Relaxed structures: amorphous SiO2/HfO2 with an oxide layer of 50% Sc and 50% Tl

Each slab has the added oxide between SiO2 below and HfO2 above. Learned potentials melted, quenched and relaxed it. DFT then relaxed only its middle, for up to 12 steps.

A slab (Hf24O104Sc4Si24Tl4), relaxed in r2SCAN:
160
Lattice="10.5 0 0 0 10.5 0 0 0 29" pbc="T T F"
O 0.125 0.099 5.23
O 0.422 7.996 5.288
O 2.744 9.601 5.437
O 8.546 9.056 5.534
O 8.246 1.367 5.655
Si 1.164 9.407 5.696
O 7.656 3.997 5.839
O 8.871 6.288 5.797
Si 9.131 0.048 5.937
Si 9.46 7.758 6.018
O 4.395 0.877 6.387
O 6.388 6.367 6.374
O 4.925 8.612 6.452
Si 7.792 2.586 6.644
Si 7.702 5.45 6.573
Si 3.871 9.848 6.622
O 3.899 6.18 7.094
Si 5.206 7.167 7.135
O 3.931 3.467 7.198
O 6.352 2.299 7.298
O 1.158 9.436 7.307
Si 4.771 2.083 7.43
O 9.299 10.493 7.566
O 9.624 7.905 7.653
O 8.867 2.793 7.855
Si 3.706 4.853 8.03
Si 10.282 9.322 8.114
O 7.91 5.144 8.179
O 3.472 9.816 8.21
O 2.251 5.004 8.729
O 5.641 7.363 8.7
O 4.45 1.598 8.943
Si 8.786 3.986 8.966
O 10.218 4.633 9.316
O 4.708 5.081 9.356
Si 3.907 0.165 9.515
O 10.316 9.371 9.712
Si 1.227 4.492 9.853
Si 5.474 6.397 9.999
O 5.212 9.921 10.113
O 8.077 3.39 10.243
O 1.352 2.959 10.446
O 2.799 0.23 10.663
O 6.734 5.826 10.893
O 1.556 5.479 11.095
O 4.784 7.443 11.067
Si 10.271 8.987 11.275
Si 5.143 8.998 11.429
O 9.703 7.503 11.603
O 7.444 1.357 11.676
Si 8.229 2.772 11.708
O 1.28 9.011 11.815
Si 0.931 2.463 11.956
O 6.663 9.187 12.009
O 9.798 2.562 12.122
O 9.227 9.994 12.056
Si 2.397 10.128 12.294
Si 7.685 10.398 12.385
O 1.55 1.108 12.51
Si 6.952 5.443 12.471
O 4.025 9.569 12.463
O 7.466 3.879 12.637
Tl 4.403 2.623 12.657
Si 1.558 5.191 12.676
O 1.617 3.589 12.952
Si 9.599 6.912 13.121
O 5.511 5.584 13.179
O 8.069 6.351 13.241
O 0.122 5.637 13.251
O 2.815 5.926 13.374
O 7.4 0.218 13.937
O 2.172 9.773 14.004
Si 4.246 5.682 14.218
O 10.169 7.911 14.252
O 4.283 1.453 14.839
Sc 1.64 7.852 14.94
O 4.251 4.292 15.007
O 4.312 7.015 15.091
Hf 5.902 0.255 15.296
Tl 9.721 10.306 15.271
Tl 10.398 3.744 15.593
Sc 2.66 0.363 15.653
O 1.605 6.132 16.01
O 4.301 9.72 16.085
O 6.806 9.155 16.213
O 1.708 2.11 16.276
O 6.447 1.692 16.437
Sc 4.505 2.892 16.423
O 1.645 9.079 16.494
Sc 5.035 8.043 16.605
Tl 7.299 5.579 17.134
O 3.724 1.324 17.778
O 5.777 3.651 17.845
Hf 2.098 5.715 17.822
O 8.498 3.592 17.941
O 3.291 4.004 17.872
O 3.466 7.387 17.942
O 8.857 7.828 17.861
O 8.713 0.524 18.024
Hf 7.529 9.291 18.114
Hf 1.88 2.362 18.284
O 0.722 4.27 18.289
O 1.221 0.392 18.41
Hf 7.114 2.125 18.393
O 5.95 8.047 18.488
Hf 1.874 8.955 18.511
O 0.949 7.102 18.74
O 6.164 0.21 18.752
Hf 9.623 3.864 19.545
Hf 9.969 0.49 19.635
Hf 4.465 0.726 19.584
Hf 4.615 4.023 19.558
Hf 9.673 7.543 19.618
O 5.754 5.642 19.706
Hf 4.599 7.213 19.688
O 0.411 2.275 19.767
O 0.434 9.185 19.943
O 3.437 9.3 19.879
O 5.714 2.333 19.951
O 3.164 5.692 19.999
O 8.856 5.717 20.022
O 8.419 2.182 20.098
O 3.13 2.324 20.062
O 8.382 9.216 20.078
O 4.356 0.489 21.725
O 9.608 0.491 21.736
O 4.356 3.996 21.73
O 9.607 3.993 21.738
O 4.355 7.489 21.727
O 9.608 7.487 21.737
O 1.829 0.489 21.923
O 7.08 0.49 21.927
O 1.826 3.993 21.917
O 7.081 3.991 21.927
O 1.825 7.487 21.923
O 7.08 7.491 21.929
Hf 2.945 2.242 22.205
Hf 8.198 2.24 22.217
Hf 2.946 5.74 22.209
Hf 8.198 5.742 22.221
Hf 2.943 9.238 22.207
Hf 8.196 9.241 22.219
Hf 0.363 0.489 23.318
Hf 5.606 0.489 23.311
Hf 0.364 3.99 23.318
Hf 5.61 3.991 23.314
Hf 0.361 7.488 23.321
Hf 5.605 7.49 23.315
O 1.51 2.243 23.734
O 4.313 2.241 23.679
O 6.754 2.24 23.738
O 9.567 2.24 23.692
O 1.51 5.735 23.741
O 4.311 5.749 23.688
O 6.753 5.739 23.742
O 9.565 5.746 23.697
O 1.511 9.237 23.74
O 4.312 9.242 23.68
O 6.754 9.241 23.743
O 9.569 9.242 23.69

A slab (Hf24O104Sc4Si24Tl4), relaxed in r2SCAN:
160
Lattice="10.5 0 0 0 10.5 0 0 0 29" pbc="T T F"
O 0.666 5.363 5.242
O 9.705 2.914 5.324
O 2.442 7.147 5.612
O 4.953 0.424 5.683
O 10.183 0.298 5.751
O 7.594 1.298 5.762
O 0.193 8.203 5.848
O 2.316 9.972 5.849
Si 9.18 1.547 6.101
Si 10.303 4.247 6.058
O 4.221 5.457 6.09
Si 0.956 6.766 6.066
O 5.508 2.968 6.218
O 4.506 8.368 6.311
Si 0.749 9.684 6.314
Si 6.073 1.426 6.365
O 6.653 5.391 6.356
Si 3.874 9.891 6.386
O 9.153 5.271 6.517
Si 3.725 6.947 6.548
Si 5.353 4.503 6.735
O 0.578 3.699 7.379
Si 7.882 5.614 7.361
O 9.308 1.839 7.699
O 0.909 6.389 7.665
O 6.154 0.969 7.931
O 0.769 9.697 7.948
O 3.804 10.355 7.95
O 7.91 7.113 8.012
O 3.369 6.848 8.144
O 5.13 4.514 8.356
Si 10.492 2.656 8.475
O 7.689 4.542 8.582
Si 4.909 0.551 8.899
O 1.204 1.643 8.852
Si 2.011 6.292 8.85
Si 0.975 0.087 9.282
Si 6.339 4.728 9.421
O 2.427 4.866 9.542
O 4.368 1.94 9.579
Si 7.806 7.087 9.665
O 9.938 3.357 9.794
O 6.432 6.243 10.02
O 9.135 6.249 9.997
O 1.153 6.928 10.096
O 2.157 9.95 10.201
O 5.333 10.15 10.215
O 10.162 0.151 10.258
O 6.369 3.563 10.498
O 7.853 8.367 10.66
Si 5.037 2.724 10.845
Si 10.378 6.421 10.993
Si 2.599 4.424 11.107
Si 10.472 3.405 11.316
O 1.574 3.2 11.402
O 4.055 3.849 11.419
Si 5.234 0.075 11.813
O 10.268 4.959 11.785
Si 2.279 9.755 11.815
Si 10.103 0.511 11.855
O 5.543 1.662 11.914
O 10.05 7.661 11.98
O 9.83 2.113 12.093
O 2.311 5.653 12.1
Si 8.628 8.463 12.123
O 2.426 8.234 12.288
O 3.658 10.443 12.323
O 8.906 10.073 12.44
O 1.02 0.026 12.49
O 6.02 9.914 13.015
Si 2.847 6.873 13.061
Tl 6.741 5.547 13.162
O 4.38 6.574 13.414
O 7.879 7.941 13.425
O 2.197 6.759 14.544
Sc 7.527 9.638 14.527
Sc 4.364 10.384 14.65
O 4.002 1.742 14.722
Tl 0.168 4.258 14.853
O 0.62 1.953 15.382
O 5.763 5.439 15.351
Hf 3.769 5.626 15.363
O 8.964 10.413 15.551
O 2.595 4.1 15.67
O 5.997 9.834 15.734
Tl 0.031 7.787 15.761
O 3.006 10.232 16
Hf 2.528 1.884 16.07
Tl 6.405 2.473 16.335
Hf 9.906 1.09 16.833
O 8.113 5.191 17.109
Hf 6.433 6.094 17.169
O 8.839 2.71 17.293
O 4.102 5.744 17.325
O 7.379 7.874 17.403
O 1.399 0.764 17.531
O 3.681 2.793 17.585
O 0.819 5.707 17.631
O 1.218 8.44 17.731
O 4.396 8.353 17.803
Hf 6.133 9.581 17.849
O 0.923 3.213 17.874
O 7.383 0.578 18.039
Hf 2.518 4.539 18.096
Hf 9.708 4.464 18.135
Hf 2.78 9.726 18.126
O 4.656 0.39 18.235
O 9.838 0.849 18.951
O 6.212 6.156 19.136
Sc 8.061 1.906 19.348
Hf 0.875 7.239 19.28
Hf 0.997 1.822 19.417
Hf 4.316 1.99 19.37
O 9.506 6.066 19.371
Sc 4.278 7.103 19.404
Hf 8.007 7.449 19.442
O 2.574 5.984 19.495
O 6.152 2.825 19.641
O 2.642 0.688 19.686
O 2.695 3.339 19.831
O 9.646 3.335 19.831
O 2.652 8.51 19.834
O 9.669 8.528 19.816
O 6.367 8.772 19.781
O 0.919 2.13 21.487
O 4.422 2.128 21.482
O 7.92 2.132 21.481
O 0.928 7.381 21.469
O 4.422 7.379 21.48
O 7.921 7.381 21.472
O 0.927 4.655 21.671
O 4.425 4.655 21.672
O 7.925 4.659 21.67
O 0.925 9.91 21.666
O 4.426 9.906 21.678
O 7.923 9.909 21.673
Hf 2.675 3.54 21.965
Hf 6.175 3.542 21.961
Hf 9.674 3.543 21.966
Hf 2.674 8.792 21.957
Hf 6.175 8.793 21.963
Hf 9.674 8.796 21.951
Hf 0.924 0.875 23.067
Hf 4.425 0.878 23.067
Hf 7.925 0.88 23.065
Hf 0.927 6.132 23.055
Hf 4.426 6.126 23.062
Hf 7.926 6.131 23.058
O 2.674 2.172 23.441
O 6.172 2.172 23.436
O 9.668 2.176 23.443
O 2.669 7.424 23.432
O 6.178 7.421 23.435
O 9.676 7.427 23.422
O 2.677 4.982 23.487
O 6.176 4.98 23.486
O 9.676 4.987 23.485
O 2.671 10.23 23.486
O 6.177 10.23 23.494
O 9.677 10.232 23.483

A slab (Hf24O104Sc4Si24Tl4), relaxed in r2SCAN:
160
Lattice="10.5 0 0 0 10.5 0 0 0 29" pbc="T T F"
O 6.724 8.22 5.141
O 9.567 7.525 5.162
O 1.742 6.793 5.618
O 4.538 7.1 5.662
Si 8.147 7.855 5.93
Si 0.199 6.823 6.14
Si 5.357 8.448 6.079
O 7.968 3.675 6.311
O 10.166 5.298 6.39
Si 3.17 6.574 6.39
O 4.016 9.436 6.421
O 6.979 1.038 6.603
O 5.403 3.307 6.591
O 3.407 5.007 6.642
O 8.493 9.266 6.712
O 7.877 6.436 6.775
Si 6.842 2.643 6.939
Si 8.683 5.002 6.996
O 6.141 8.973 7.436
Si 7.304 10.127 7.424
O 0.11 7.643 7.542
Si 4.506 4.257 7.557
O 3.148 7.397 7.795
Si 3.329 9.028 7.869
O 1.824 9.548 8.119
O 6.963 2.756 8.549
O 5.345 5.358 8.471
O 3.683 3.305 8.568
O 8.854 4.557 8.569
Si 0.592 8.653 8.706
O 7.638 0.006 8.95
O 9.391 1.949 9.196
O 4.172 9.455 9.185
O 10.077 9.801 9.189
Si 8.349 3.222 9.338
Si 9.036 0.412 9.669
O 0.954 7.581 9.832
Si 5.29 5.883 10.006
Si 3.684 3.466 10.225
O 4.192 7.037 10.233
O 6.692 6.438 10.541
Si 4.043 8.594 10.569
O 2.2 3.904 10.74
O 4.734 4.582 10.775
O 8.237 3.554 10.911
O 4.227 2.143 10.999
O 9.043 0.194 11.284
Si 1.308 7.724 11.383
O 2.634 8.701 11.417
O 5.207 9.122 11.504
O 8.787 5.943 11.945
O 7.94 8.382 11.893
O 1.566 6.254 11.967
Si 7.42 6.833 11.96
O 0.103 8.574 12.037
Si 1.574 4.627 12.068
O 0.05 4.064 12.248
Si 8.92 4.342 12.193
Si 9.179 9.349 12.201
O 6.316 0.865 12.333
Si 5.004 1.894 12.418
Tl 1.59 0.623 12.74
Si 5.397 10.066 12.785
O 4.097 0.6 13.059
O 6.486 6.542 13.224
O 2.509 4.17 13.322
O 5.216 3.092 13.423
O 8.16 3.945 13.544
O 9.236 9.841 13.752
O 5.69 9.169 14.037
Sc 6.37 4.571 14.367
O 4.465 5.692 14.627
O 1.312 9.351 14.586
Si 3.025 4.939 14.719
O 1.872 6.018 14.925
Si 10.228 9.304 14.958
Tl 0.217 3.059 15.095
Hf 5.48 7.53 15.17
O 10.021 7.732 15.332
Tl 7.847 1.212 15.504
Tl 4.37 1.788 15.698
O 6.904 6.128 15.72
Sc 1.743 7.698 15.76
O 3.044 3.872 15.945
O 6.311 3.471 16.121
O 9.852 4.812 16.322
Sc 8.761 6.474 16.305
O 3.663 8.233 16.319
O 9.925 10.168 16.265
O 6.39 8.642 16.489
O 1.305 8.174 17.756
O 1.216 2.931 17.918
Hf 6.729 4.123 17.924
O 8.594 8.094 17.913
O 1.518 0.149 18.041
O 8.494 2.949 17.968
Sc 2.912 4.176 18.013
O 4.875 5.116 18.032
O 1.377 5.512 18.047
O 8.326 0.188 18.119
O 8.275 5.521 18.108
Hf 3.11 9.339 18.077
O 4.922 10.349 18.079
Hf 6.808 9.344 18.224
Hf 10.17 9.492 18.24
Hf 10.153 4.173 18.282
O 3.354 2.521 19.2
O 6.351 2.552 19.171
O 3.36 7.809 19.321
O 6.474 7.785 19.438
Hf 1.416 1.578 19.474
Hf 8.386 1.607 19.534
Hf 1.432 6.802 19.521
Hf 4.86 1.235 19.615
Hf 4.904 6.373 19.597
Hf 8.432 6.825 19.604
O 10.145 2.666 19.84
O 10.226 7.957 19.764
O 10.151 0.175 19.929
O 3.128 0.049 20.02
O 6.65 5.303 20.045
O 3.102 5.354 20.029
O 10.112 5.429 19.98
O 6.657 0.12 20.061
O 1.384 1.269 21.674
O 4.895 1.27 21.672
O 8.389 1.276 21.672
O 1.392 6.518 21.667
O 4.887 6.521 21.669
O 8.388 6.523 21.666
O 1.39 3.989 21.863
O 4.888 3.991 21.859
O 8.389 3.996 21.867
O 1.387 9.241 21.864
O 4.888 9.243 21.868
O 8.387 9.246 21.863
Hf 3.139 5.107 22.15
Hf 6.638 5.11 22.149
Hf 10.14 5.108 22.149
Hf 3.138 10.355 22.154
Hf 6.638 10.361 22.156
Hf 10.137 10.361 22.155
Hf 1.388 2.522 23.257
Hf 4.889 2.524 23.254
Hf 8.388 2.523 23.258
Hf 1.387 7.769 23.253
Hf 4.887 7.77 23.255
Hf 8.387 7.773 23.251
O 3.14 1.226 23.624
O 6.642 1.229 23.632
O 10.136 1.228 23.632
O 3.138 6.474 23.625
O 6.637 6.478 23.624
O 10.14 6.477 23.621
O 3.139 3.668 23.68
O 6.636 3.672 23.678
O 10.139 3.671 23.681
O 3.135 8.917 23.683
O 6.638 8.919 23.681
O 10.136 8.918 23.68

A slab (Hf24O104Sc4Si24Tl4), relaxed in r2SCAN:
160
Lattice="10.5 0 0 0 10.5 0 0 0 29" pbc="T T F"
O 8.241 4.316 5.308
O 5.349 4.508 5.441
O 0.232 5.026 5.427
O 10.277 2.437 5.83
O 2.716 5.594 5.841
O 0.695 7.567 5.898
Si 9.689 3.949 6.013
Si 6.854 4.629 6.123
O 0.072 10.287 6.076
Si 1.188 6.043 6.245
O 8.18 1.117 6.27
O 2.595 9.152 6.257
Si 3.985 4.705 6.366
O 5.634 1.477 6.489
Si 9.772 1.103 6.628
O 3.477 3.138 6.605
O 6.851 6.189 6.632
Si 0.996 9.025 6.564
O 5.046 8.304 7.069
Si 7.044 1.832 7.185
Si 4.295 1.884 7.302
O 6.988 3.467 7.274
Si 3.743 9.258 7.406
O 3.729 0.395 7.619
O 9.613 4.097 7.641
O 4.532 5.652 7.617
Si 5.669 6.847 7.572
O 0.929 5.877 7.856
O 0.747 9.041 8.175
O 9.845 1.242 8.279
O 7.288 1.22 8.681
O 4.702 2.615 8.686
Si 10.188 5.199 8.679
O 3.22 8.6 8.799
O 8.946 6.193 8.964
O 6.398 7.083 8.997
Si 1.756 8.895 9.443
Si 8.717 1.244 9.495
Si 7.62 6.403 9.832
O 10.332 4.528 10.14
O 2.464 2.446 10.23
Si 4.147 2.653 10.209
O 1.82 10.321 10.174
O 7.539 4.888 10.446
O 8.734 2.547 10.46
O 1.409 7.722 10.498
O 8.941 0.097 10.646
O 4.307 1.081 10.816
Si 2.67 0.971 10.911
Si 8.908 4.075 10.854
O 7.68 7.431 11.043
O 4.649 3.848 11.086
Tl 4.328 6.188 11.184
Si 1.157 7.379 12.087
O 10.137 6.79 12.155
Si 8.868 0.03 12.302
O 9.085 4.382 12.448
O 2.286 0.818 12.462
Si 7.515 7.952 12.551
O 2.087 6.203 12.672
O 8.76 8.977 12.772
O 6.151 8.681 12.876
O 1.306 8.802 12.884
O 10.279 0.476 13.048
O 7.611 0.76 12.986
Si 9.297 5.847 13.156
Si 1.285 10.376 13.296
O 7.869 6.598 13.5
Tl 5.003 2.758 13.66
Sc 1.617 4.93 14.268
Hf 6.451 10.175 14.358
O 10.11 5.594 14.51
O 4.563 0.186 14.735
O 1.254 3.116 14.746
O 1.848 0.043 14.824
Tl 9.197 2.768 14.919
O 7.069 8.607 15.334
O 5.126 5.489 15.639
Si 3.287 10.134 15.581
O 3.41 8.558 15.72
O 7.415 0.762 15.801
O 1.883 6.164 15.767
Sc 6.865 6.809 15.927
O 3.718 3.056 15.979
O 6.263 3.218 15.97
Tl 9.391 9.622 16.044
Sc 1.874 2.243 16.436
Sc 10.441 6.19 16.536
Si 4.902 4.031 16.596
Hf 3.652 6.764 16.565
O 3.113 0.434 17.004
O 0.068 4.39 17.127
O 8.486 6.753 17.1
O 0.337 0.99 17.261
O 5.551 7.368 17.309
Hf 6.936 1.915 17.376
O 3.713 4.951 17.534
O 5.601 0.516 18.198
O 8.313 3.328 18.162
O 5.534 3.593 18.222
O 0.253 7.257 18.235
O 1.917 2.898 18.436
O 8.369 0.378 18.456
O 3.26 7.452 18.46
Hf 3.576 0.257 19.014
Hf 10.382 0.319 19.01
Hf 0.189 3.918 18.989
Hf 8.688 7.218 19.129
Hf 3.418 3.972 19.289
Hf 5.397 7.31 19.25
O 1.777 9.709 19.278
O 6.976 5.989 19.36
O 7.108 8.517 19.364
Hf 7.211 3.955 19.608
O 1.701 5.3 19.581
Hf 1.664 7.474 19.563
Hf 6.859 0.037 19.72
O 3.978 2.013 19.881
O 6.814 2.035 19.949
O 10.156 2.094 19.906
O 9.482 5.417 19.874
O 9.755 8.932 19.895
O 4.671 9.245 19.896
O 4.51 5.584 19.994
O 3.065 0.301 21.51
O 8.315 0.303 21.512
O 3.067 3.807 21.511
O 8.316 3.801 21.512
O 3.066 7.302 21.511
O 8.315 7.304 21.511
O 0.342 0.301 21.708
O 5.595 0.303 21.708
O 0.346 3.802 21.707
O 5.594 3.802 21.709
O 0.344 7.298 21.708
O 5.594 7.304 21.706
Hf 4.483 2.052 21.992
Hf 9.731 2.052 21.994
Hf 9.731 5.55 21.994
Hf 4.481 5.553 21.994
Hf 9.73 9.049 21.993
Hf 4.481 9.053 21.993
Hf 1.817 0.3 23.095
Hf 7.069 0.302 23.099
Hf 1.819 3.801 23.098
Hf 7.068 3.802 23.098
Hf 1.818 7.299 23.098
Hf 7.067 7.302 23.096
O 0.673 2.052 23.52
O 3.115 2.053 23.463
O 5.923 2.051 23.523
O 8.365 2.055 23.469
O 0.671 5.55 23.524
O 3.114 5.555 23.47
O 5.921 5.553 23.521
O 8.362 5.553 23.466
O 0.674 9.05 23.518
O 3.115 9.052 23.468
O 5.924 9.054 23.52
O 8.366 9.052 23.47

A slab (Hf24O104Sc4Si24Tl4), relaxed in r2SCAN:
160
Lattice="10.5 0 0 0 10.5 0 0 0 29" pbc="T T F"
O 6.974 1.133 5.3
O 1.548 0.157 5.524
O 4.211 0.313 5.481
O 9.504 0.503 5.49
O 8.792 3.213 5.49
Si 8.408 1.641 5.889
O 10.424 8.464 6.018
O 9.564 5.928 6.138
Si 5.689 0.572 6.151
Si 2.854 0.858 6.197
Si 0.152 10.073 6.184
O 3.076 2.492 6.271
Si 8.686 4.574 6.435
O 7.142 5.053 6.417
O 6.045 9.573 6.645
Si 9.586 7.378 6.915
O 4.683 4.481 7.034
O 8.088 7.968 7.014
O 5.433 1.809 7.187
Si 4.251 2.934 7.333
O 8.391 1.663 7.524
Si 5.97 5.375 7.481
O 5.741 6.997 7.56
Si 6.633 8.383 7.558
O 2.651 0.529 7.807
O 0.215 10.229 7.819
O 0.504 2.255 7.862
O 9.149 4.119 7.929
Si 9.465 2.589 8.325
Si 1.196 0.878 8.441
O 10.138 7.206 8.449
O 3.826 2.789 8.873
O 6.43 4.784 8.916
O 6.766 9.087 9
O 2.043 7.359 9.529
O 2.846 4.865 9.636
Si 0.443 7.446 9.794
O 9.184 2.401 9.911
O 1.371 1.197 10.004
O 4.526 6.708 10.092
Tl 4.778 0.444 10.221
Si 3.771 3.666 10.223
Si 5.767 5.639 10.159
Si 2.979 6.335 10.314
O 0.239 8.925 10.378
O 6.926 6.714 10.485
Si 6.947 8.375 10.527
O 6.89 1.268 10.762
O 0.024 6.234 10.839
O 5.088 4.364 10.942
Si 8.354 1.65 11.142
O 0.8 3.691 11.206
O 8.37 8.561 11.197
Si 1.548 2.209 11.281
O 3.126 2.702 11.322
O 9.345 0.411 11.538
O 5.827 8.921 11.546
Si 9.723 9.37 11.577
Si 0.896 5.198 11.762
O 2.362 5.959 11.805
O 3.453 8.277 12.434
O 8.403 2.597 12.541
O 1.198 1.419 12.567
Tl 8.117 5.393 12.602
Si 4.968 8.462 12.883
O 10.383 8.789 12.918
O 0.419 5.267 13.31
O 5.623 7 13.316
Sc 1.761 8.267 13.457
Si 8.565 2.413 14.171
O 5.16 9.454 14.159
O 2.205 9.997 14.208
Sc 1.023 1.151 14.467
O 9.536 1.206 14.55
O 9.285 3.845 14.738
Si 0.341 4.367 14.702
O 1.397 3.166 14.759
Si 6.132 6.822 14.868
O 6.874 5.4 14.958
O 7.23 2.59 15.065
O 7.215 8.001 15.178
Tl 3.712 3.978 15.381
O 1.849 7.7 15.419
Tl 9.55 9.048 15.471
O 0.542 5.349 15.927
O 4.875 6.969 15.882
Sc 2.841 9.506 15.97
Hf 6.167 9.55 15.968
Hf 7.386 4.143 16.422
O 1.575 0.502 16.471
O 4.532 0.142 16.581
O 7.569 0.254 16.551
Hf 1.403 6.618 17.122
O 3.114 5.47 17.543
O 6.39 2.703 17.692
O 6.238 5.299 17.716
O 10.306 7.672 17.693
O 2.972 8.107 17.723
O 6.081 8.397 17.69
O 2.981 2.714 17.802
O 8.82 4.314 17.754
Hf 4.755 6.673 17.97
Hf 4.673 1.49 18.12
O 9.974 1.941 18.11
Hf 7.987 1.275 18.235
Hf 1.413 1.252 18.281
O 0.973 5.018 18.889
O 3.245 0.366 19.005
O 6.163 0.465 19.06
O 8.515 10.057 19.081
O 0.888 10.054 19.161
Hf 9.957 3.69 19.267
Hf 2.842 4.181 19.276
Hf 9.941 8.588 19.371
Sc 6.158 4.046 19.464
Hf 2.746 9.006 19.5
Hf 6.641 9.058 19.471
O 4.532 5.314 19.61
O 4.639 2.723 19.843
O 4.686 8.063 19.825
O 1.252 2.655 19.88
O 8.105 2.728 19.87
O 8.128 7.709 19.932
O 1.238 7.705 19.979
O 2.904 3.823 21.559
O 6.415 3.821 21.561
O 9.911 3.823 21.562
O 2.907 9.07 21.554
O 6.415 9.07 21.555
O 9.91 9.071 21.555
O 2.906 1.294 21.753
O 6.412 1.293 21.751
O 9.908 1.294 21.756
O 2.91 6.543 21.754
O 6.408 6.541 21.75
O 9.907 6.542 21.754
Hf 1.157 2.41 22.045
Hf 4.659 2.407 22.038
Hf 8.16 2.411 22.043
Hf 1.157 7.657 22.036
Hf 4.66 7.657 22.039
Hf 8.159 7.659 22.037
Hf 2.907 5.071 23.145
Hf 6.408 5.073 23.145
Hf 9.908 5.072 23.147
Hf 2.907 10.318 23.14
Hf 6.41 10.322 23.14
Hf 9.908 10.319 23.142
O 1.16 3.775 23.521
O 4.655 3.776 23.509
O 8.163 3.777 23.52
O 1.161 9.022 23.511
O 4.66 9.025 23.509
O 8.162 9.025 23.512
O 1.157 0.965 23.571
O 4.659 0.966 23.563
O 8.158 0.968 23.57
O 1.157 6.218 23.568
O 4.66 6.219 23.571
O 8.154 6.22 23.568

A slab (Hf24O104Sc4Si24Tl4), relaxed in r2SCAN:
160
Lattice="10.5 0 0 0 10.5 0 0 0 29" pbc="T T F"
O 3.003 5.303 5.266
O 2.218 7.992 5.299
O 0.328 6.162 5.499
O 0.389 10.054 5.536
O 3.007 0.001 5.829
O 3.948 2.685 5.82
Si 1.937 6.441 5.804
O 8.006 0.011 5.957
O 5.602 4.932 6.046
O 9.13 8.247 6.025
Si 4.059 4.326 6.112
Si 1.809 9.397 6.061
O 8.254 5.712 6.264
Si 9.46 9.825 6.32
Si 9.542 6.713 6.377
Si 3.913 1.186 6.538
O 5.473 0.71 6.694
Si 6.841 5.403 7.043
Si 6.946 0.243 7.2
O 2.064 6.485 7.429
O 3.537 4.511 7.593
O 1.465 8.93 7.624
O 9.767 10.467 7.81
O 6.519 6.773 7.867
O 10.076 6.903 7.904
O 3.166 1.264 7.984
O 7.048 4.171 8.099
O 6.835 9.361 8.07
O 7.665 1.368 8.152
Si 1.074 7.456 8.265
Si 9.141 1.09 8.826
Si 6.793 7.977 8.926
O 10.055 2.446 9.062
Si 3.477 4.562 9.198
Si 2.982 0.983 9.557
Si 6.538 3.919 9.624
O 2.317 3.556 9.656
O 4.973 4.228 9.728
O 5.367 8.029 9.7
O 3.353 9.898 9.68
O 3.251 6.032 9.872
O 0.932 7.343 9.868
O 7.885 7.586 10.039
O 1.524 1.346 10.057
Si 0.775 2.956 10.067
O 6.668 2.419 10.298
O 0.281 4.646 10.251
O 9.275 0.463 10.386
O 4.127 1.728 10.468
O 7.426 4.953 10.542
Si 4.488 9.115 10.484
Si 0.446 6.109 10.857
O 5.641 10.226 10.949
Si 5.589 1.395 11.039
Si 7.92 6.381 11.147
Si 3.209 6.607 11.385
O 3.629 8.183 11.523
O 0.081 2.545 11.57
O 9.489 6.402 11.608
Si 10.018 1.009 11.793
O 1.697 6.269 11.953
O 4.316 5.838 12.29
O 6.903 6.695 12.399
O 0.733 0.179 12.571
O 5.884 1.632 12.596
O 8.836 1.083 12.891
Tl 8.043 3.328 12.925
Si 5.504 6.404 13.25
Tl 7.529 9.635 13.161
O 3.289 0.065 13.523
Tl 0.946 4.068 13.602
Si 1.679 0.301 13.894
O 5.023 7.675 14.089
Sc 4.781 1.303 14.169
O 5.806 5.127 14.223
O 3.817 3.093 14.36
O 1.57 1.628 14.812
Sc 3.78 9.004 14.898
O 1.499 9.474 14.864
Si 5.081 3.923 15.007
O 6.165 2.699 15.137
Tl 9.192 6.423 15.259
O 5.064 10.374 15.569
O 1.254 4.264 16.052
Sc 2.58 2.867 16.195
O 8.519 4.319 16.404
O 4.358 4.35 16.374
O 1.134 7.039 16.388
Sc 7.638 2.603 16.523
Hf 1.186 8.866 16.799
O 3.271 9.021 16.896
O 3.392 1.332 17.518
O 9.767 9.181 17.499
O 9.141 1.526 17.573
O 6.525 1.085 17.735
Hf 1.181 5.335 17.701
O 6.563 9.044 17.745
Hf 4.79 10.247 17.721
O 6.526 3.669 17.885
O 9.73 6.393 17.881
O 3.115 6.222 17.968
O 6.457 6.184 18.005
Hf 8.167 10.216 18.184
O 2.51 3.729 18.253
Hf 4.767 4.976 18.278
Hf 8.271 4.95 18.352
O 10.294 4.032 18.602
O 1.346 8.681 18.908
O 4.587 8.791 19.246
Hf 3.045 2.174 19.354
Hf 6.409 2.317 19.438
Hf 9.839 2.296 19.364
Hf 2.977 7.565 19.423
Hf 6.445 7.684 19.351
Hf 9.974 7.692 19.365
O 4.706 3.489 19.637
O 8.255 8.799 19.638
O 8.131 3.461 19.748
O 4.74 0.924 19.768
O 1.175 1.397 19.777
O 1.166 6.32 19.835
O 8.168 0.926 19.882
O 4.745 6.312 19.917
O 8.204 6.328 19.912
O 2.946 2.2 21.532
O 6.442 2.201 21.528
O 9.944 2.203 21.529
O 2.946 7.448 21.515
O 9.952 7.449 21.513
O 6.449 7.452 21.514
O 2.949 4.919 21.715
O 6.447 4.922 21.707
O 9.948 4.921 21.713
O 2.947 10.173 21.719
O 6.446 10.175 21.723
O 9.949 10.175 21.717
Hf 1.197 0.789 22.011
Hf 4.696 0.79 22.015
Hf 8.198 0.79 22.012
Hf 1.199 6.036 21.995
Hf 4.698 6.038 21.994
Hf 8.198 6.039 21.993
Hf 2.948 3.454 23.113
Hf 6.447 3.457 23.108
Hf 9.946 3.455 23.111
Hf 2.947 8.697 23.103
Hf 6.448 8.699 23.105
Hf 9.949 8.698 23.1
O 1.193 2.155 23.485
O 4.699 2.159 23.489
O 8.195 2.161 23.484
O 1.198 4.598 23.529
O 4.699 4.603 23.529
O 8.194 4.604 23.527
O 1.197 7.4 23.471
O 4.701 7.405 23.466
O 8.2 7.406 23.466
O 1.197 9.842 23.532
O 4.694 9.846 23.538
O 8.2 9.847 23.533
